Relaxed structures from a DFT study of Ar on Ir's site at the 1/2⟨110⟩ edge dislocation in Ir (Fm-3m)

They can include metastable forms and reference structures, such as a clean host or a free molecule. Learned potentials proposed many of the starting structures, and made any amorphous part.

The host after the guest has left (Ir744), relaxed in PBEsol with the first 508 atoms held:
744
Lattice="42.242 0 0 0.0701 26.5451 2.3458 0 0 9.383" pbc="T T T"
Ir 19.674 1.133 0.743
Ir 2.668 1.22 0.73
Ir 16.853 1.278 0.72
Ir 5.489 1.352 0.706
Ir 8.315 1.439 0.677
Ir 11.181 1.449 0.669
Ir 14.026 1.4 0.69
Ir 28.224 7.383 0.734
Ir 30.926 7.353 0.733
Ir 33.63 7.372 0.733
Ir 36.332 7.435 0.734
Ir 25.526 7.457 0.736
Ir 39.026 7.532 0.736
Ir 22.84 7.565 0.741
Ir 41.702 7.654 0.747
Ir 39.303 0.955 0.769
Ir 42.103 1.085 0.75
Ir 20.177 7.7 0.76
Ir 2.107 7.796 0.775
Ir 17.555 7.863 0.803
Ir 4.707 7.96 0.83
Ir 7.276 8.044 0.896
Ir 9.841 8.022 0.949
Ir 12.414 8.031 0.931
Ir 14.977 8.009 0.867
Ir 6.8 3.602 1.431
Ir 9.733 3.622 1.377
Ir 12.665 3.618 1.392
Ir 37.836 3.08 1.538
Ir 21.181 3.238 1.515
Ir 40.616 3.198 1.523
Ir 1.162 3.329 1.503
Ir 18.383 3.382 1.49
Ir 3.962 3.468 1.474
Ir 15.565 3.534 1.456
Ir 26.924 9.634 1.507
Ir 29.598 9.582 1.502
Ir 32.273 9.576 1.502
Ir 34.949 9.616 1.505
Ir 24.257 9.728 1.515
Ir 37.622 9.698 1.511
Ir 40.283 9.813 1.522
Ir 0.686 9.95 1.541
Ir 21.604 9.854 1.529
Ir 40.096 16.521 1.542
Ir 18.97 10.005 1.554
Ir 3.313 10.1 1.57
Ir 5.931 10.223 1.606
Ir 13.737 10.248 1.623
Ir 16.351 10.158 1.589
Ir 8.541 10.271 1.633
Ir 11.137 10.272 1.638
Ir 0.492 16.664 1.564
Ir 19.172 16.71 1.567
Ir 3.149 16.787 1.577
Ir 16.514 16.827 1.579
Ir 5.818 16.881 1.584
Ir 8.494 16.936 1.588
Ir 11.169 16.945 1.59
Ir 13.844 16.908 1.586
Ir 8.284 5.759 2.011
Ir 11.192 5.761 1.983
Ir 14.15 5.728 2.069
Ir 17.116 5.632 2.23
Ir 5.264 5.703 2.182
Ir 30.916 5.138 2.314
Ir 25.435 5.249 2.306
Ir 28.178 5.171 2.312
Ir 33.652 5.159 2.313
Ir 36.393 5.227 2.308
Ir 39.138 5.327 2.3
Ir 22.684 5.359 2.296
Ir 41.892 5.447 2.288
Ir 19.923 5.49 2.277
Ir 2.424 5.579 2.26
Ir 36.253 11.873 2.282
Ir 22.99 12.017 2.301
Ir 38.904 11.98 2.296
Ir 41.544 12.115 2.315
Ir 20.355 12.164 2.323
Ir 1.937 12.261 2.339
Ir 41.312 18.822 2.337
Ir 40.864 25.39 2.347
Ir 1.424 25.523 2.329
Ir 4.221 25.648 2.309
Ir 18.241 25.573 2.321
Ir 7.017 25.749 2.291
Ir 15.44 25.696 2.301
Ir 9.823 25.798 2.282
Ir 12.638 25.779 2.285
Ir 17.726 12.317 2.352
Ir 4.569 12.395 2.368
Ir 15.094 12.433 2.383
Ir 7.204 12.476 2.398
Ir 9.835 12.503 2.415
Ir 12.462 12.49 2.409
Ir 1.739 18.95 2.353
Ir 17.926 18.993 2.353
Ir 4.428 19.056 2.357
Ir 7.128 19.131 2.358
Ir 15.235 19.091 2.356
Ir 9.832 19.166 2.358
Ir 12.534 19.152 2.358
Ir 6.901 1.404 3.036
Ir 12.611 1.437 3.022
Ir 9.741 1.451 3.015
Ir 40.702 1.019 3.105
Ir 21.08 1.062 3.099
Ir 1.263 1.153 3.086
Ir 18.266 1.205 3.077
Ir 4.078 1.289 3.065
Ir 15.44 1.345 3.052
Ir 26.874 7.415 3.08
Ir 29.575 7.362 3.079
Ir 32.278 7.357 3.079
Ir 34.981 7.399 3.079
Ir 24.181 7.507 3.083
Ir 37.68 7.48 3.08
Ir 21.505 7.63 3.094
Ir 40.367 7.59 3.086
Ir 0.788 7.722 3.104
Ir 18.86 7.777 3.123
Ir 3.413 7.877 3.145
Ir 40.161 14.284 3.102
Ir 0.554 14.429 3.126
Ir 19.109 14.479 3.132
Ir 3.196 14.561 3.144
Ir 16.465 14.604 3.149
Ir 0.226 21.094 3.146
Ir 2.979 21.211 3.135
Ir 5.723 21.307 3.128
Ir 13.938 21.339 3.125
Ir 16.682 21.254 3.132
Ir 8.463 21.368 3.123
Ir 11.2 21.38 3.123
Ir 16.264 7.949 3.179
Ir 5.994 8.019 3.209
Ir 13.695 8.034 3.247
Ir 5.849 14.661 3.157
Ir 8.505 14.715 3.168
Ir 11.159 14.723 3.171
Ir 13.813 14.687 3.163
Ir 8.557 8.041 3.273
Ir 11.129 8.018 3.297
Ir 8.262 3.624 3.741
Ir 11.193 3.619 3.722
Ir 19.783 3.308 3.849
Ir 2.56 3.398 3.836
Ir 5.374 3.54 3.803
Ir 16.979 3.456 3.82
Ir 14.134 3.597 3.773
Ir 28.261 9.602 3.85
Ir 30.936 9.573 3.847
Ir 33.611 9.59 3.849
Ir 36.449 3.028 3.89
Ir 39.225 3.137 3.877
Ir 22.576 3.172 3.871
Ir 42.009 3.262 3.859
Ir 25.59 9.676 3.856
Ir 36.286 9.652 3.853
Ir 22.928 9.787 3.867
Ir 38.954 9.752 3.861
Ir 20.285 9.927 3.886
Ir 41.608 9.879 3.876
Ir 2.001 10.024 3.9
Ir 17.659 10.085 3.916
Ir 4.623 10.17 3.934
Ir 41.413 16.594 3.9
Ir 1.818 16.728 3.917
Ir 4.482 16.838 3.927
Ir 17.845 16.773 3.92
Ir 7.156 16.914 3.933
Ir 9.832 16.946 3.935
Ir 12.507 16.933 3.934
Ir 15.18 16.873 3.929
Ir 40.962 23.214 3.93
Ir 1.507 23.342 3.911
Ir 18.154 23.39 3.906
Ir 4.286 23.459 3.897
Ir 7.058 23.548 3.886
Ir 15.374 23.501 3.892
Ir 9.83 23.593 3.882
Ir 12.601 23.575 3.884
Ir 15.043 10.213 3.953
Ir 7.238 10.257 3.968
Ir 9.84 10.274 3.984
Ir 12.435 10.265 3.979
Ir 9.744 5.763 4.33
Ir 6.777 5.737 4.43
Ir 12.648 5.752 4.35
Ir 15.676 5.691 4.517
Ir 24.061 5.301 4.647
Ir 37.765 5.274 4.65
Ir 21.305 5.423 4.634
Ir 40.514 5.385 4.641
Ir 1.031 5.513 4.623
Ir 3.833 5.646 4.58
Ir 18.526 5.561 4.604
Ir 37.58 11.921 4.634
Ir 5.619 25.703 4.646
Ir 14.04 25.745 4.637
Ir 8.418 25.781 4.63
Ir 11.232 25.798 4.628
Ir 29.547 5.148 4.66
Ir 32.284 5.142 4.66
Ir 26.807 5.205 4.655
Ir 35.022 5.188 4.657
Ir 40.225 12.045 4.651
Ir 21.671 12.089 4.657
Ir 0.62 12.187 4.672
Ir 19.04 12.241 4.683
Ir 3.253 12.332 4.699
Ir 5.886 12.443 4.729
Ir 16.41 12.382 4.713
Ir 13.778 12.468 4.744
Ir 0.401 18.888 4.692
Ir 3.081 19.006 4.701
Ir 16.582 19.046 4.701
Ir 5.777 19.098 4.703
Ir 13.885 19.127 4.703
Ir 8.48 19.154 4.704
Ir 11.183 19.165 4.704
Ir 39.46 25.323 4.703
Ir 19.644 25.504 4.677
Ir 42.266 25.457 4.684
Ir 2.823 25.587 4.665
Ir 16.84 25.638 4.656
Ir 8.52 12.495 4.755
Ir 11.148 12.501 4.761
Ir 19.675 1.132 5.434
Ir 42.103 1.085 5.442
Ir 2.668 1.22 5.422
Ir 16.853 1.279 5.411
Ir 5.489 1.353 5.398
Ir 8.315 1.439 5.369
Ir 11.181 1.449 5.36
Ir 14.027 1.4 5.381
Ir 28.224 7.383 5.425
Ir 30.926 7.353 5.424
Ir 33.63 7.372 5.425
Ir 36.332 7.435 5.425
Ir 25.526 7.457 5.427
Ir 39.026 7.532 5.428
Ir 22.84 7.565 5.433
Ir 41.702 7.653 5.439
Ir 38.845 14.211 5.434
Ir 39.303 0.955 5.46
Ir 20.177 7.7 5.451
Ir 2.107 7.796 5.467
Ir 17.555 7.863 5.494
Ir 4.706 7.96 5.521
Ir 20.427 14.406 5.467
Ir 41.478 14.357 5.46
Ir 1.874 14.498 5.481
Ir 17.789 14.546 5.487
Ir 4.521 14.617 5.497
Ir 7.177 14.694 5.509
Ir 9.832 14.725 5.517
Ir 12.485 14.711 5.514
Ir 15.139 14.652 5.502
Ir 41.089 21.03 5.501
Ir 1.604 21.155 5.486
Ir 18.057 21.2 5.483
Ir 4.352 21.263 5.477
Ir 7.094 21.343 5.471
Ir 15.309 21.3 5.474
Ir 9.832 21.38 5.468
Ir 12.568 21.366 5.469
Ir 7.276 8.044 5.588
Ir 9.841 8.022 5.641
Ir 12.414 8.031 5.622
Ir 14.977 8.009 5.559
Ir 15.564 3.534 6.148
Ir 6.8 3.602 6.122
Ir 9.733 3.622 6.068
Ir 12.665 3.618 6.084
Ir 37.836 3.08 6.229
Ir 21.181 3.238 6.207
Ir 40.616 3.198 6.214
Ir 1.162 3.329 6.194
Ir 18.384 3.381 6.181
Ir 3.962 3.468 6.166
Ir 26.924 9.634 6.198
Ir 29.598 9.582 6.194
Ir 32.273 9.576 6.193
Ir 34.949 9.616 6.197
Ir 24.257 9.728 6.206
Ir 37.622 9.698 6.203
Ir 40.283 9.813 6.213
Ir 0.686 9.95 6.232
Ir 21.604 9.854 6.221
Ir 18.97 10.005 6.245
Ir 40.096 16.521 6.234
Ir 2.897 23.403 6.249
Ir 16.763 23.449 6.244
Ir 5.673 23.508 6.236
Ir 13.988 23.544 6.232
Ir 8.444 23.577 6.229
Ir 11.215 23.592 6.228
Ir 3.313 10.1 6.262
Ir 5.931 10.223 6.298
Ir 13.737 10.248 6.314
Ir 16.351 10.158 6.28
Ir 8.541 10.271 6.324
Ir 11.137 10.272 6.33
Ir 0.492 16.664 6.256
Ir 19.172 16.71 6.259
Ir 3.149 16.787 6.269
Ir 16.514 16.827 6.271
Ir 5.818 16.881 6.276
Ir 8.494 16.936 6.28
Ir 11.169 16.945 6.281
Ir 13.844 16.908 6.277
Ir 0.115 23.28 6.266
Ir 8.284 5.759 6.702
Ir 11.192 5.761 6.675
Ir 14.15 5.728 6.76
Ir 17.116 5.632 6.922
Ir 5.264 5.703 6.873
Ir 30.916 5.138 7.006
Ir 25.435 5.249 6.998
Ir 28.178 5.17 7.004
Ir 33.652 5.159 7.005
Ir 36.393 5.227 7
Ir 39.138 5.327 6.992
Ir 22.684 5.359 6.987
Ir 41.892 5.447 6.98
Ir 19.923 5.49 6.968
Ir 2.424 5.579 6.952
Ir 36.253 11.873 6.973
Ir 22.99 12.017 6.993
Ir 38.904 11.98 6.988
Ir 41.544 12.115 7.006
Ir 20.355 12.164 7.015
Ir 1.936 12.261 7.031
Ir 17.726 12.317 7.043
Ir 41.312 18.822 7.029
Ir 1.739 18.95 7.044
Ir 17.926 18.993 7.044
Ir 4.428 19.056 7.048
Ir 7.128 19.131 7.049
Ir 15.235 19.091 7.048
Ir 9.832 19.166 7.05
Ir 12.534 19.152 7.049
Ir 40.864 25.39 7.039
Ir 1.424 25.523 7.02
Ir 4.221 25.648 7.001
Ir 18.241 25.573 7.013
Ir 7.017 25.749 6.983
Ir 15.441 25.696 6.992
Ir 9.823 25.798 6.973
Ir 12.638 25.779 6.977
Ir 4.569 12.395 7.059
Ir 15.094 12.433 7.075
Ir 7.204 12.476 7.089
Ir 9.835 12.503 7.106
Ir 12.462 12.49 7.101
Ir 15.44 1.345 7.743
Ir 6.901 1.405 7.728
Ir 12.611 1.437 7.714
Ir 9.741 1.451 7.706
Ir 40.702 1.019 7.797
Ir 21.08 1.062 7.791
Ir 1.264 1.153 7.778
Ir 18.266 1.205 7.769
Ir 4.078 1.289 7.756
Ir 26.874 7.415 7.772
Ir 29.575 7.362 7.77
Ir 32.278 7.357 7.77
Ir 34.981 7.399 7.771
Ir 24.181 7.507 7.775
Ir 37.68 7.48 7.772
Ir 21.505 7.63 7.786
Ir 40.367 7.59 7.777
Ir 0.788 7.722 7.796
Ir 18.86 7.777 7.815
Ir 3.413 7.877 7.837
Ir 40.161 14.284 7.794
Ir 0.554 14.429 7.817
Ir 19.109 14.479 7.824
Ir 3.196 14.561 7.835
Ir 16.465 14.604 7.841
Ir 5.849 14.661 7.849
Ir 0.226 21.094 7.838
Ir 2.979 21.211 7.827
Ir 5.723 21.307 7.819
Ir 13.938 21.339 7.817
Ir 16.682 21.254 7.824
Ir 8.463 21.368 7.815
Ir 11.2 21.38 7.814
Ir 16.264 7.949 7.87
Ir 5.994 8.019 7.9
Ir 13.695 8.034 7.938
Ir 8.505 14.715 7.86
Ir 11.159 14.723 7.863
Ir 13.813 14.687 7.855
Ir 8.558 8.041 7.964
Ir 11.129 8.018 7.988
Ir 8.262 3.625 8.433
Ir 11.194 3.619 8.413
Ir 19.783 3.308 8.541
Ir 2.56 3.398 8.527
Ir 5.374 3.54 8.494
Ir 16.979 3.456 8.511
Ir 14.134 3.597 8.465
Ir 28.261 9.602 8.542
Ir 30.935 9.573 8.539
Ir 33.611 9.59 8.54
Ir 25.59 9.676 8.547
Ir 36.286 9.652 8.545
Ir 36.449 3.028 8.582
Ir 39.225 3.137 8.568
Ir 22.576 3.172 8.562
Ir 42.009 3.262 8.551
Ir 22.928 9.787 8.558
Ir 38.954 9.752 8.553
Ir 20.285 9.927 8.577
Ir 41.608 9.879 8.567
Ir 2.001 10.024 8.591
Ir 17.659 10.085 8.608
Ir 4.623 10.17 8.625
Ir 15.043 10.213 8.644
Ir 41.413 16.594 8.592
Ir 1.818 16.728 8.609
Ir 4.482 16.838 8.619
Ir 17.845 16.773 8.612
Ir 7.156 16.914 8.624
Ir 9.832 16.946 8.627
Ir 12.507 16.933 8.625
Ir 15.18 16.873 8.62
Ir 40.962 23.214 8.622
Ir 1.507 23.342 8.603
Ir 18.154 23.39 8.598
Ir 4.286 23.459 8.588
Ir 7.058 23.548 8.577
Ir 15.374 23.501 8.583
Ir 9.83 23.593 8.574
Ir 12.601 23.575 8.575
Ir 7.238 10.257 8.659
Ir 9.84 10.274 8.675
Ir 12.435 10.265 8.671
Ir 9.744 5.764 9.022
Ir 12.648 5.752 9.041
Ir 6.776 5.737 9.122
Ir 15.676 5.691 9.209
Ir 26.807 5.205 9.347
Ir 35.022 5.188 9.348
Ir 24.061 5.301 9.339
Ir 37.765 5.274 9.342
Ir 21.305 5.423 9.326
Ir 40.515 5.385 9.332
Ir 1.031 5.513 9.315
Ir 3.833 5.646 9.271
Ir 18.526 5.561 9.295
Ir 37.58 11.921 9.326
Ir 40.225 12.045 9.342
Ir 21.671 12.089 9.349
Ir 16.84 25.638 9.348
Ir 5.619 25.703 9.337
Ir 14.04 25.745 9.329
Ir 8.418 25.781 9.322
Ir 11.232 25.798 9.319
Ir 29.547 5.148 9.351
Ir 32.284 5.142 9.352
Ir 0.62 12.187 9.363
Ir 19.04 12.241 9.374
Ir 3.253 12.332 9.39
Ir 5.886 12.443 9.421
Ir 16.41 12.382 9.404
Ir 8.52 12.495 9.446
Ir 13.777 12.468 9.436
Ir 0.401 18.888 9.384
Ir 3.081 19.006 9.393
Ir 16.582 19.046 9.392
Ir 5.777 19.098 9.395
Ir 13.885 19.127 9.395
Ir 8.48 19.154 9.395
Ir 11.183 19.165 9.395
Ir 39.46 25.323 9.395
Ir 19.644 25.504 9.369
Ir 42.266 25.457 9.375
Ir 2.823 25.587 9.356
Ir 11.148 12.501 9.452
Ir 38.845 14.211 10.126
Ir 20.427 14.406 10.159
Ir 41.478 14.357 10.152
Ir 1.874 14.498 10.172
Ir 17.789 14.546 10.179
Ir 4.521 14.617 10.188
Ir 7.177 14.694 10.201
Ir 9.832 14.725 10.209
Ir 12.485 14.711 10.206
Ir 15.139 14.652 10.194
Ir 41.089 21.03 10.192
Ir 1.604 21.155 10.178
Ir 18.057 21.2 10.175
Ir 4.352 21.263 10.168
Ir 7.094 21.343 10.162
Ir 15.309 21.3 10.166
Ir 9.832 21.38 10.16
Ir 12.568 21.366 10.161
Ir 2.897 23.403 10.941
Ir 16.763 23.449 10.936
Ir 5.673 23.508 10.928
Ir 13.988 23.544 10.924
Ir 8.444 23.577 10.92
Ir 11.215 23.592 10.92
Ir 0.115 23.28 10.957
Ir 30.897 0.72 0.81
Ir 33.708 0.748 0.805
Ir 28.086 0.762 0.802
Ir 36.506 0.835 0.788
Ir 25.285 0.862 0.784
Ir 22.483 0.992 0.764
Ir 26.747 3.003 1.547
Ir 35.063 2.984 1.55
Ir 23.969 3.109 1.534
Ir 32.252 16.247 1.452
Ir 27.051 16.293 1.477
Ir 29.657 16.252 1.454
Ir 34.857 16.273 1.473
Ir 24.436 16.409 1.513
Ir 37.473 16.372 1.508
Ir 21.813 16.567 1.546
Ir 29.52 2.937 1.554
Ir 32.292 2.93 1.555
Ir 30.959 18.503 2.136
Ir 25.824 18.547 2.246
Ir 28.391 18.486 2.177
Ir 33.528 18.475 2.172
Ir 36.094 18.518 2.238
Ir 28.289 11.823 2.271
Ir 30.942 11.795 2.264
Ir 33.597 11.811 2.27
Ir 25.635 11.898 2.285
Ir 23.235 18.715 2.305
Ir 38.68 18.672 2.3
Ir 20.597 18.867 2.339
Ir 21.048 25.434 2.341
Ir 29.524 25.077 2.418
Ir 32.396 25.071 2.42
Ir 35.229 25.132 2.395
Ir 26.69 25.155 2.39
Ir 23.864 25.29 2.364
Ir 38.052 25.255 2.368
Ir 29.635 14.025 3.023
Ir 32.262 14.019 3.022
Ir 27.004 14.073 3.047
Ir 34.894 14.054 3.042
Ir 26.685 0.806 3.14
Ir 35.108 0.785 3.143
Ir 23.885 0.925 3.12
Ir 37.904 0.892 3.124
Ir 37.529 14.145 3.074
Ir 24.372 14.179 3.079
Ir 21.742 14.33 3.109
Ir 19.435 21.14 3.143
Ir 29.49 0.733 3.154
Ir 32.305 0.726 3.155
Ir 36.879 20.834 3.232
Ir 25.018 20.866 3.221
Ir 22.201 21.006 3.165
Ir 39.701 20.964 3.17
Ir 28.015 20.783 3.395
Ir 33.874 20.767 3.406
Ir 30.949 20.757 3.453
Ir 30.955 16.247 3.796
Ir 25.744 16.341 3.84
Ir 28.356 16.265 3.808
Ir 33.552 16.253 3.805
Ir 36.164 16.313 3.835
Ir 30.906 2.926 3.9
Ir 28.134 2.964 3.897
Ir 33.677 2.951 3.899
Ir 25.359 3.052 3.887
Ir 38.783 16.446 3.872
Ir 23.126 16.488 3.877
Ir 20.495 16.641 3.904
Ir 20.944 23.258 3.925
Ir 35.338 22.937 3.995
Ir 26.57 22.962 3.989
Ir 23.743 23.113 3.952
Ir 38.165 23.076 3.957
Ir 29.487 22.901 4.052
Ir 32.415 22.896 4.056
Ir 29.673 18.493 4.497
Ir 32.246 18.493 4.491
Ir 29.616 11.803 4.612
Ir 32.269 11.797 4.611
Ir 34.925 11.836 4.621
Ir 26.962 11.855 4.623
Ir 24.311 11.953 4.638
Ir 27.11 18.499 4.556
Ir 34.81 18.48 4.55
Ir 24.535 18.626 4.623
Ir 37.382 18.587 4.617
Ir 39.991 18.75 4.668
Ir 21.922 18.795 4.671
Ir 19.265 18.933 4.693
Ir 25.277 25.218 4.721
Ir 36.641 25.188 4.726
Ir 22.454 25.363 4.698
Ir 28.105 25.105 4.752
Ir 30.959 25.069 4.769
Ir 33.816 25.09 4.755
Ir 28.32 14.043 5.378
Ir 30.949 14.018 5.365
Ir 33.577 14.03 5.375
Ir 25.687 14.118 5.409
Ir 36.212 14.091 5.404
Ir 23.057 14.252 5.44
Ir 30.897 0.72 5.501
Ir 33.708 0.748 5.496
Ir 28.086 0.762 5.494
Ir 36.506 0.835 5.48
Ir 25.285 0.861 5.476
Ir 22.483 0.992 5.455
Ir 23.604 20.935 5.533
Ir 38.296 20.897 5.538
Ir 20.815 21.075 5.497
Ir 26.484 20.814 5.643
Ir 35.395 20.793 5.661
Ir 29.501 20.764 5.787
Ir 32.399 20.757 5.792
Ir 32.252 16.247 6.144
Ir 29.657 16.252 6.145
Ir 29.52 2.937 6.245
Ir 32.292 2.931 6.246
Ir 26.747 3.003 6.239
Ir 35.063 2.984 6.241
Ir 23.969 3.109 6.225
Ir 27.051 16.293 6.168
Ir 34.857 16.273 6.164
Ir 24.436 16.409 6.205
Ir 37.473 16.372 6.2
Ir 21.813 16.567 6.238
Ir 25.15 23.038 6.315
Ir 36.757 23.005 6.319
Ir 39.565 23.145 6.288
Ir 22.343 23.187 6.283
Ir 19.548 23.326 6.261
Ir 28.01 22.911 6.367
Ir 30.953 22.901 6.407
Ir 33.889 22.899 6.374
Ir 30.959 18.504 6.828
Ir 25.824 18.547 6.938
Ir 28.391 18.484 6.869
Ir 33.528 18.475 6.864
Ir 36.094 18.518 6.93
Ir 28.289 11.823 6.963
Ir 30.942 11.795 6.956
Ir 33.597 11.811 6.961
Ir 25.635 11.898 6.976
Ir 23.235 18.714 6.996
Ir 38.68 18.672 6.992
Ir 20.597 18.867 7.03
Ir 21.048 25.434 7.033
Ir 29.523 25.077 7.109
Ir 32.396 25.071 7.111
Ir 35.229 25.132 7.087
Ir 26.691 25.155 7.082
Ir 23.864 25.29 7.055
Ir 38.052 25.254 7.06
Ir 29.635 14.025 7.715
Ir 32.262 14.019 7.713
Ir 27.004 14.074 7.738
Ir 34.894 14.054 7.734
Ir 29.49 0.733 7.845
Ir 32.305 0.726 7.846
Ir 26.685 0.806 7.831
Ir 35.109 0.785 7.834
Ir 23.885 0.925 7.811
Ir 37.904 0.892 7.816
Ir 37.529 14.145 7.765
Ir 24.372 14.179 7.771
Ir 21.742 14.33 7.8
Ir 19.435 21.14 7.835
Ir 36.877 20.834 7.924
Ir 25.018 20.866 7.913
Ir 22.201 21.006 7.857
Ir 39.7 20.964 7.861
Ir 28.016 20.782 8.086
Ir 30.948 20.759 8.145
Ir 33.875 20.767 8.097
Ir 30.955 16.248 8.488
Ir 25.744 16.341 8.532
Ir 28.356 16.265 8.5
Ir 33.552 16.253 8.497
Ir 36.164 16.313 8.527
Ir 30.906 2.926 8.592
Ir 28.134 2.964 8.589
Ir 33.677 2.951 8.591
Ir 25.359 3.052 8.578
Ir 38.783 16.446 8.563
Ir 23.126 16.488 8.568
Ir 20.495 16.641 8.595
Ir 23.744 23.113 8.644
Ir 38.165 23.076 8.648
Ir 20.944 23.258 8.617
Ir 29.485 22.902 8.744
Ir 32.416 22.895 8.747
Ir 35.337 22.937 8.687
Ir 26.57 22.961 8.68
Ir 27.109 18.498 9.248
Ir 29.673 18.495 9.188
Ir 32.246 18.493 9.183
Ir 34.81 18.48 9.242
Ir 29.616 11.804 9.304
Ir 32.269 11.797 9.303
Ir 34.925 11.836 9.312
Ir 26.962 11.855 9.315
Ir 24.311 11.953 9.329
Ir 24.535 18.626 9.314
Ir 37.382 18.587 9.308
Ir 21.922 18.795 9.363
Ir 39.99 18.75 9.359
Ir 19.265 18.934 9.385
Ir 28.104 25.106 9.444
Ir 33.816 25.09 9.447
Ir 25.277 25.218 9.413
Ir 36.641 25.188 9.417
Ir 22.454 25.363 9.389
Ir 30.959 25.069 9.46
Ir 28.32 14.043 10.07
Ir 30.949 14.018 10.057
Ir 33.577 14.03 10.067
Ir 25.687 14.119 10.101
Ir 36.212 14.091 10.095
Ir 23.057 14.252 10.132
Ir 23.603 20.935 10.223
Ir 38.296 20.897 10.229
Ir 20.815 21.075 10.189
Ir 26.487 20.814 10.335
Ir 35.395 20.794 10.353
Ir 29.5 20.765 10.479
Ir 32.399 20.757 10.484
Ir 25.15 23.037 11.006
Ir 36.757 23.005 11.011
Ir 39.565 23.145 10.979
Ir 22.343 23.187 10.975
Ir 19.548 23.326 10.952
Ir 28.01 22.913 11.059
Ir 30.954 22.901 11.099
Ir 33.889 22.899 11.066
